Relaxed structures from a DFT study of Ge on Si's site at the stacking fault (4,1) on (0001) in SiC (P63mc); 4H polytype

They can include metastable forms, forms that only their symmetry keeps from distorting, and reference structures, such as a clean host or a free molecule. Many lattices were held, and may come from another functional. Learned potentials proposed many of the starting structures, and made any amorphous part.

A periodic cell with the fault and a point defect at one site (108 C, 1 Ge and 107 Si atoms), relaxed in r2SCAN:
216
Lattice="9.2277 -5.3276 0 0 10.6552 0 0 0 22.6585" pbc="T T T"
Si 7.688 -2.664 -0.001
Si 0 0 -0.001
Si 6.152 0 -0.001
Si 9.226 0.001 0
Si 7.692 2.664 -0.001
Si 3.076 5.327 -0.002
Si 6.153 5.329 0
Si 1.537 7.989 -0.001
Si 4.615 7.989 0
C 7.682 -2.662 1.893
C 3.076 -0.064 1.872
C 0.002 0.001 1.894
C 6.15 0 1.894
C 9.221 0.006 1.894
C 1.483 2.695 1.873
C 4.669 2.695 1.873
C 7.699 2.665 1.894
C 3.076 5.324 1.893
C 6.158 5.334 1.894
C 1.536 7.982 1.894
C 4.617 7.982 1.894
Si 6.153 -3.552 2.519
Si 9.214 -3.55 2.518
Si 4.619 -0.902 2.518
Si 7.688 -0.887 2.519
Ge 3.076 1.775 2.526
Si 6.166 1.777 2.518
Si 7.692 4.44 2.518
Si 1.529 4.45 2.518
Si 4.623 4.45 2.518
Si 0 7.103 2.519
Si 3.076 7.1 2.518
Si 1.533 9.753 2.518
C 6.152 -3.553 4.407
C 1.538 -0.888 4.407
C 4.614 -0.889 4.407
C 7.69 -0.889 4.407
C 0.001 1.774 4.407
C 6.152 1.775 4.407
C 1.538 4.439 4.407
C 4.614 4.439 4.407
C 7.69 4.439 4.407
C 0 7.103 4.407
C 3.076 7.102 4.407
C 3.076 1.775 4.48
Si 6.152 -1.777 5.039
Si 7.691 0.887 5.039
Si 0 3.551 5.039
Si 6.152 3.551 5.039
Si 1.538 6.215 5.039
Si 4.614 6.215 5.039
Si 7.69 6.214 5.039
Si 0 8.878 5.039
Si 3.076 8.878 5.039
Si 1.532 0.883 5.054
Si 4.621 0.883 5.054
Si 3.076 3.559 5.054
C 3.076 -1.776 6.933
C 6.152 -1.777 6.933
C 1.534 0.884 6.943
C 4.619 0.884 6.943
C 7.691 0.887 6.932
C 0.001 3.551 6.933
C 3.076 3.556 6.943
C 6.152 3.551 6.933
C 1.538 6.215 6.932
C 4.614 6.215 6.932
C 7.69 6.215 6.932
C 0 8.878 6.932
Si 6.152 -3.553 7.557
Si 9.226 -3.553 7.561
Si 4.615 -0.891 7.561
Si 7.69 -0.889 7.557
Si 3.076 1.775 7.559
Si 6.154 1.775 7.561
Si 1.537 4.441 7.561
Si 4.615 4.441 7.561
Si 7.69 4.439 7.557
Si 0 7.103 7.557
Si 3.076 7.103 7.557
Si 1.537 9.765 7.561
C 6.152 -3.552 9.444
C 4.614 -0.89 9.447
C 7.69 -0.888 9.444
C 0 1.776 9.447
C 3.077 1.775 9.446
C 6.154 1.776 9.447
C 1.537 4.44 9.447
C 4.616 4.44 9.447
C 7.691 4.439 9.445
C 0.001 7.103 9.444
C 3.077 7.103 9.444
C 1.539 9.765 9.447
Si 7.69 -2.664 10.071
Si 0.001 -0.001 10.071
Si 3.077 -0.001 10.072
Si 6.152 -0.001 10.072
Si 1.538 2.663 10.072
Si 4.615 2.663 10.072
Si 7.691 2.663 10.072
Si 0 5.327 10.072
Si 3.077 5.327 10.071
Si 6.153 5.327 10.072
Si 1.539 7.99 10.072
Si 4.614 7.99 10.072
C 4.614 -2.665 11.959
C 7.69 -2.664 11.959
C 0.001 0 11.959
C 3.077 0 11.959
C 6.153 0 11.959
C 1.539 2.664 11.959
C 4.615 2.664 11.959
C 7.691 2.664 11.959
C 0 5.328 11.959
C 3.077 5.327 11.959
C 6.153 5.328 11.959
C 1.539 7.991 11.959
Si 7.691 -4.44 12.584
Si 3.077 -1.776 12.584
Si 6.152 -1.776 12.584
Si 1.539 0.888 12.584
Si 4.615 0.888 12.584
Si 7.69 0.888 12.584
Si 0.001 3.552 12.584
Si 3.077 3.552 12.584
Si 6.153 3.552 12.584
Si 1.539 6.215 12.584
Si 4.615 6.215 12.584
Si 0.001 8.879 12.584
C 7.69 -4.439 14.471
C 3.076 -1.775 14.471
C 6.152 -1.775 14.471
C 1.539 0.888 14.471
C 4.615 0.888 14.471
C 7.69 0.888 14.471
C 0.001 3.552 14.471
C 3.077 3.552 14.471
C 6.152 3.552 14.471
C 1.539 6.216 14.471
C 4.615 6.216 14.471
C 0.001 8.88 14.471
Si 6.152 -3.551 15.101
Si 1.539 -0.887 15.102
Si 4.614 -0.888 15.102
Si 7.69 -0.888 15.101
Si 0.001 1.776 15.102
Si 3.077 1.776 15.102
Si 6.152 1.776 15.102
Si 1.539 4.44 15.101
Si 4.614 4.44 15.102
Si 7.69 4.44 15.101
Si 0.001 7.104 15.101
Si 3.077 7.104 15.101
C 6.152 -3.551 16.993
C 1.538 -0.887 16.994
C 4.614 -0.887 16.994
C 7.69 -0.888 16.993
C 0 1.776 16.994
C 3.076 1.776 16.994
C 6.152 1.776 16.994
C 1.538 4.44 16.994
C 4.614 4.44 16.994
C 7.69 4.44 16.992
C 0.001 7.104 16.992
C 3.076 7.104 16.993
Si 7.69 -4.44 17.622
Si 3.076 -1.775 17.622
Si 6.153 -1.776 17.622
Si 1.539 0.889 17.624
Si 4.614 0.888 17.624
Si 7.691 0.888 17.622
Si 0 3.552 17.622
Si 3.076 3.552 17.623
Si 6.152 3.552 17.622
Si 1.539 6.217 17.622
Si 4.614 6.217 17.622
Si 0 8.88 17.622
C 7.689 -4.44 19.513
C 3.076 -1.776 19.515
C 6.153 -1.776 19.514
C 1.539 0.888 19.517
C 4.614 0.888 19.517
C 7.691 0.888 19.514
C 0 3.552 19.515
C 3.076 3.552 19.517
C 6.152 3.552 19.514
C 9.226 3.552 19.513
C 1.538 6.217 19.514
C 4.614 6.217 19.513
Si 6.152 -3.552 20.138
Si 9.226 -3.552 20.138
Si 4.616 -0.889 20.138
Si 7.691 -0.888 20.139
Si 3.076 1.776 20.144
Si 6.154 1.775 20.137
Si 1.538 4.442 20.138
Si 4.614 4.442 20.137
Si 7.689 4.44 20.139
Si 0 7.104 20.139
Si 3.076 7.104 20.139
Si 1.536 9.766 20.138
C 6.152 -3.552 22.025
C 9.224 -3.553 22.022
C 4.617 -0.891 22.022
C 7.69 -0.888 22.027
C 3.076 1.776 22.037
C 6.156 1.775 22.022
C 1.537 4.443 22.022
C 4.615 4.443 22.022
C 7.69 4.44 22.027
C 0 7.103 22.025
C 3.076 7.103 22.027
C 1.535 9.764 22.022
Si 3.076 -0.011 22.649
Si 1.528 2.669 22.649
Si 4.624 2.669 22.649

A periodic cell with the fault and a point defect at one site (108 C, 1 Ge and 107 Si atoms), relaxed in r2SCAN:
216
Lattice="9.2277 -5.3276 0 0 10.6552 0 0 0 22.6585" pbc="T T T"
Si 4.617 -2.666 0.001
Si 7.686 -2.65 -0.001
Ge 0 0 0.003
Si 3.09 -0.004 -0.001
Si 6.152 -0.001 0
Si 1.542 2.677 0
Si 4.611 2.661 0.001
Si 7.679 2.653 -0.001
Si 0.001 5.33 0.001
Si 3.076 5.327 0
Si 6.137 5.323 -0.001
Si 1.549 7.98 -0.001
C 4.615 -2.665 1.895
C 7.691 -2.664 1.894
C 3.076 -0.002 1.895
C 6.153 -0.001 1.895
C 1.538 2.664 1.895
C 4.614 2.663 1.895
C 7.69 2.664 1.895
C 0 5.328 1.895
C 3.076 5.327 1.895
C 6.152 5.326 1.895
C 1.539 7.992 1.894
C 0 0 1.965
Si 6.153 -3.553 2.519
Si 1.545 -0.892 2.535
Si 4.615 -0.889 2.519
Si 7.691 -0.888 2.52
Si 0 1.783 2.535
Si 3.076 1.775 2.519
Si 6.151 1.775 2.52
Si 1.538 4.44 2.52
Si 4.613 4.439 2.52
Si 7.684 4.436 2.534
Si 0.001 7.104 2.519
Si 3.077 7.103 2.52
C 6.153 -3.553 4.407
C 1.543 -0.891 4.418
C 4.615 -0.889 4.407
C 7.691 -0.888 4.407
C 0.001 1.78 4.418
C 3.076 1.775 4.407
C 6.152 1.775 4.407
C 1.538 4.44 4.407
C 4.614 4.438 4.407
C 7.686 4.437 4.417
C 0.001 7.104 4.407
C 3.077 7.103 4.407
Si 7.69 -4.44 5.042
Si 3.079 -1.778 5.043
Si 6.153 -1.776 5.038
Si 1.539 0.888 5.042
Si 4.614 0.886 5.038
Si 7.69 0.888 5.038
Si 6.15 3.549 5.043
Si 0.001 3.555 5.043
Si 3.076 3.551 5.038
Si 1.539 6.216 5.038
Si 4.615 6.214 5.038
Si 0 8.878 5.042
C 7.69 -4.44 6.934
C 3.078 -1.777 6.935
C 6.152 -1.777 6.932
C 1.539 0.888 6.934
C 4.614 0.887 6.931
C 7.69 0.888 6.931
C 0 3.553 6.935
C 3.076 3.551 6.931
C 6.151 3.55 6.934
C 1.538 6.215 6.932
C 4.614 6.215 6.931
C 0 8.879 6.934
Si 6.152 -3.552 7.556
Si 1.539 -0.889 7.557
Si 4.615 -0.889 7.557
Si 7.69 -0.888 7.556
Si 0 1.776 7.557
Si 3.077 1.775 7.556
Si 6.152 1.775 7.557
Si 1.539 4.44 7.557
Si 4.614 4.439 7.556
Si 7.689 4.439 7.557
Si 0 7.103 7.556
Si 3.077 7.102 7.557
C 6.151 -3.552 9.443
C 1.538 -0.888 9.443
C 4.614 -0.888 9.444
C 7.689 -0.888 9.443
C 0 1.776 9.444
C 3.076 1.776 9.443
C 6.152 1.775 9.443
C 1.538 4.44 9.444
C 4.614 4.44 9.443
C 7.689 4.439 9.444
C 0 7.103 9.443
C 3.076 7.103 9.443
Si 4.614 -2.664 10.069
Si 7.69 -2.664 10.069
Si 0 0 10.069
Si 3.076 0 10.069
Si 6.152 0 10.07
Si 1.538 2.663 10.069
Si 4.614 2.664 10.069
Si 7.69 2.663 10.069
Si 0 5.327 10.069
Si 3.076 5.328 10.07
Si 6.152 5.328 10.069
Si 1.538 7.991 10.069
C 4.613 -2.663 11.957
C 7.689 -2.664 11.957
C -0.001 0 11.957
C 3.075 0 11.957
C 6.151 0 11.957
C 1.538 2.664 11.957
C 4.613 2.664 11.957
C 7.689 2.664 11.957
C 0 5.328 11.957
C 3.075 5.328 11.957
C 6.151 5.328 11.957
C 1.537 7.992 11.957
Si 7.689 -4.44 12.582
Si 3.075 -1.776 12.582
Si 6.151 -1.776 12.582
Si 1.537 0.888 12.582
Si 4.613 0.888 12.582
Si 7.689 0.888 12.582
Si -0.001 3.552 12.582
Si 3.075 3.552 12.582
Si 6.151 3.552 12.582
Si 1.537 6.216 12.582
Si 4.613 6.216 12.582
Si 0 8.88 12.583
C 7.689 -4.439 14.47
C 3.075 -1.775 14.47
C 6.151 -1.776 14.469
C 1.537 0.888 14.47
C 4.613 0.889 14.469
C 7.689 0.888 14.469
C -0.001 3.552 14.469
C 3.075 3.552 14.469
C 6.151 3.552 14.469
C 1.537 6.216 14.469
C 4.613 6.216 14.469
C -0.001 8.88 14.47
Si 6.151 -3.551 15.1
Si 1.537 -0.888 15.1
Si 4.614 -0.887 15.099
Si 7.689 -0.887 15.099
Si -0.001 1.776 15.1
Si 3.075 1.776 15.1
Si 6.151 1.776 15.099
Si 1.537 4.44 15.099
Si 4.613 4.44 15.099
Si 7.689 4.44 15.1
Si -0.001 7.104 15.099
Si 3.075 7.103 15.099
C 6.151 -3.552 16.992
C 1.538 -0.888 16.992
C 4.615 -0.888 16.991
C 7.689 -0.887 16.991
C -0.001 1.777 16.992
C 3.075 1.776 16.992
C 6.151 1.775 16.991
C 1.538 4.441 16.991
C 4.612 4.44 16.99
C 7.688 4.44 16.992
C 0 7.104 16.992
C 3.076 7.102 16.99
Si 7.689 -4.439 17.622
Si 3.079 -1.778 17.618
Si 6.152 -1.776 17.621
Si 1.538 0.888 17.622
Si 4.613 0.887 17.621
Si 7.689 0.889 17.622
Si -0.001 3.555 17.618
Si 3.074 3.552 17.621
Si 6.148 3.55 17.618
Si 1.538 6.216 17.621
Si 4.614 6.215 17.622
Si -0.001 8.879 17.621
C 7.69 -4.44 19.515
C 3.082 -1.78 19.507
C 6.154 -1.777 19.514
C 1.537 0.887 19.515
C 4.612 0.886 19.514
C 7.689 0.89 19.515
C 6.145 3.548 19.507
C 0 3.559 19.507
C 3.074 3.551 19.514
C 1.538 6.217 19.514
C 4.615 6.213 19.515
C 0 8.88 19.515
Si 6.152 -3.553 20.14
Si 1.547 -0.894 20.129
Si 4.616 -0.89 20.139
Si 7.69 -0.885 20.139
Si 0 1.786 20.129
Si 3.075 1.775 20.14
Si 6.149 1.774 20.139
Si 1.537 4.442 20.139
Si 4.611 4.438 20.139
Si 7.68 4.434 20.129
Si 0 7.105 20.141
Si 3.078 7.102 20.139
C 6.155 -3.554 22.029
C 1.594 -0.921 22.004
C 4.623 -0.892 22.027
C 7.689 -0.879 22.027
C 0 1.84 22.004
C 3.074 1.774 22.028
C 6.145 1.769 22.027
C 1.54 4.448 22.027
C 4.605 4.435 22.027
C 7.634 4.407 22.004
C 0 7.106 22.029
C 3.084 7.097 22.027
